Relaxed structures from a DFT study of gaseous Rh(O2CH)3; name: tris(formato)rhodium

They can include metastable forms and fragments. An ion may have rearranged or come apart. Learned potentials proposed many of the starting structures.

The neutral form of Rh(O2CH)3 (3 C, 3 H, 6 O and 1 Rh atoms, singlet), relaxed in ωB97X-D3(BJ):
13
pbc="F F F"
Rh 0 0 0
O 0.425 -1.76 -0.96
C 0.055 -1.234 -2.051
O -0.344 -0.031 -2.021
H 0.08 -1.803 -2.996
O -0.192 1.97 0.531
C 0.987 2.178 0.115
O 1.625 1.194 -0.365
H 1.442 3.182 0.168
O 0.124 -0.453 1.995
C -1.042 -0.945 1.936
O -1.638 -0.92 0.818
H -1.524 -1.379 2.83

The cation of Rh(O2CH)3 (3 C, 3 H, 6 O and 1 Rh atoms, charge +1, doublet), relaxed in ωB97X-D3(BJ):
13
pbc="F F F"
Rh -0.004 0.002 -0.002
O -0.209 0.009 -1.991
C 0.136 -1.217 -2.04
O 0.396 -1.736 -0.905
H 0.203 -1.78 -2.983
O 1.606 1.142 -0.321
C 1.001 2.15 0.171
O -0.189 1.91 0.561
H 1.467 3.144 0.253
O -1.636 -0.917 0.697
C -1.135 -0.934 1.869
O 0.022 -0.406 1.955
H -1.658 -1.368 2.736

The anion of Rh(O2CH)3 (3 C, 3 H, 6 O and 1 Rh atoms, charge -1, doublet), relaxed in ωB97X-D3(BJ):
13
pbc="F F F"
Rh -0.122 0.225 -0.013
O -0.535 -1.694 -0.542
C -0.232 -1.791 -1.783
O 0.205 -0.88 -2.492
H -0.399 -2.808 -2.214
O 1.681 -0.437 0.652
C 1.542 -0.635 1.91
O 0.511 -0.44 2.56
H 2.463 -1.013 2.417
O -0.125 2.347 0.348
C -1.293 2.396 -0.126
O -1.874 1.357 -0.543
H -1.821 3.374 -0.176
